Relaxed structures from a DFT study of these cases:
- bulk polar (Pca21) Hf0.5Zr0.5O2; ordered alloy, stress-free
- bulk bcc W; stress-free
- a shorted capacitor of polar (Pca21) Hf0.5Zr0.5O2 (001) between W(001) electrodes; 8 cation planes thick, ordered alloy, bcc W strained to fit the film, abrupt single-domain model

They can include metastable forms, forms that only their symmetry keeps from distorting, and reference structures, such as a clean host or a free molecule. Many lattices were held, and may come from another functional. Learned potentials proposed many of the starting structures, and made any amorphous part.

A periodic stack of film and electrode (16 Hf, 64 O, 30 W and 16 Zr atoms), relaxed in r2SCAN+rVV10 with its third lattice vector free:
126
Lattice="5.2469 5.0351 0 -5.2438 5.0351 0 0.2531 -0.1319 30.3285" pbc="T T T"
Hf 5.138 4.939 0.019
O 0.728 1.644 0.616
O 3.354 5.948 0.567
O -1.908 5.974 0.576
O 0.693 6.64 0.636
O -1.239 3.6 1.234
O -3.866 3.991 1.224
O 1.348 4.03 1.196
O -1.231 8.638 1.231
Hf 0.179 2.644 2.473
Zr -2.447 4.995 2.483
Zr 2.794 4.997 2.474
Hf 0.173 7.662 2.48
O -0.68 0.936 3.148
O -3.305 6.716 3.138
O 1.941 6.714 3.139
O -0.684 5.969 3.169
O -1.375 3.612 3.741
O -4.021 4.02 3.733
O 1.225 4.022 3.729
O -1.377 8.65 3.736
Zr 2.457 2.639 5.014
Hf -0.168 4.97 5.011
Hf 5.078 4.973 5.003
Zr 2.457 7.676 5.015
O 0.678 1.654 5.684
O -1.934 5.944 5.663
O 3.312 5.945 5.659
O 0.682 6.688 5.686
O -1.222 3.604 6.27
O -3.868 4.017 6.262
O 1.379 4.016 6.262
O -1.219 8.641 6.266
Hf 0.172 2.649 7.535
Zr -2.453 4.987 7.544
Zr 2.796 4.991 7.539
Hf 0.175 7.684 7.533
O -0.676 0.937 8.212
O -0.676 5.97 8.209
O -3.302 6.723 8.187
O 1.943 6.719 8.186
O -1.376 3.609 8.796
O 3.874 3.613 8.795
O -4.02 4.024 8.791
O 1.227 4.025 8.794
Zr 2.459 2.65 10.067
Hf -0.169 4.979 10.057
Hf 5.077 4.975 10.062
Zr 2.45 7.671 10.075
O 0.68 1.666 10.731
O -1.946 5.943 10.702
O 3.307 5.938 10.703
O 0.659 6.703 10.719
O -1.226 3.607 11.324
O -3.88 4.024 11.315
O 1.381 4.03 11.326
O -1.228 8.643 11.333
Hf 0.185 2.65 12.564
Zr -2.46 4.997 12.573
Zr 2.811 5.006 12.606
Hf 0.166 7.68 12.595
O 1.972 6.774 13.14
O -0.646 0.931 13.223
O -3.279 6.742 13.223
O -0.68 5.949 13.26
O -1.373 3.614 13.854
O 3.898 3.6 13.874
O 1.234 4.03 13.861
O -4.019 4.056 13.858
Zr 2.437 2.663 15.108
Hf -0.211 4.879 15.124
Hf 5.039 5.011 15.142
Zr 2.431 7.693 15.08
O 3.229 5.929 15.568
O 0.681 6.659 15.583
O 0.729 1.66 15.75
O -1.829 6.03 15.877
O -1.253 3.45 16.404
O -4.023 4.012 16.419
O 1.328 4.029 16.413
O 3.852 3.705 16.451
Hf -0.16 7.413 17.295
Zr -2.391 4.714 17.631
Zr 2.555 5.274 17.636
Hf 0.414 2.631 17.711
O -0.392 5.466 17.939
O -0.846 1.098 18.016
O 1.774 7.214 18.071
O -3.068 6.661 18.257
W 2.916 3.475 19.909
W -0.237 4.654 19.856
W -1.193 1.537 19.975
W 1.051 7.667 19.952
W -3.37 5.645 20.073
W 1.934 5.553 21.296
W 0.798 2.599 21.371
W -2.267 3.615 21.356
W 5.018 4.56 21.355
W -1.187 6.592 21.371
W 2.964 3.577 22.94
W -0.185 4.597 22.944
W 0.881 7.604 22.948
W -1.247 1.56 22.973
W -3.338 5.602 22.986
W 5.07 4.59 24.448
W 1.906 5.585 24.404
W -1.242 6.601 24.445
W 0.819 2.566 24.474
W -2.281 3.571 24.453
W 2.923 3.595 25.963
W -0.213 4.612 26.03
W 0.884 7.549 26.005
W -1.259 1.502 26.094
W -3.301 5.652 26.061
W 1.823 5.469 27.441
W 0.869 2.592 27.511
W -2.309 3.57 27.455
W -1.266 6.901 27.478
W -0.01 9.482 27.47
O -3.722 4.008 28.982
O 1.517 4.045 28.968
O -0.972 8.342 29.005
O -1.066 3.384 29.058
Zr 2.74 2.563 30.275
Hf 0.061 4.784 30.294
Zr 2.69 7.529 30.29
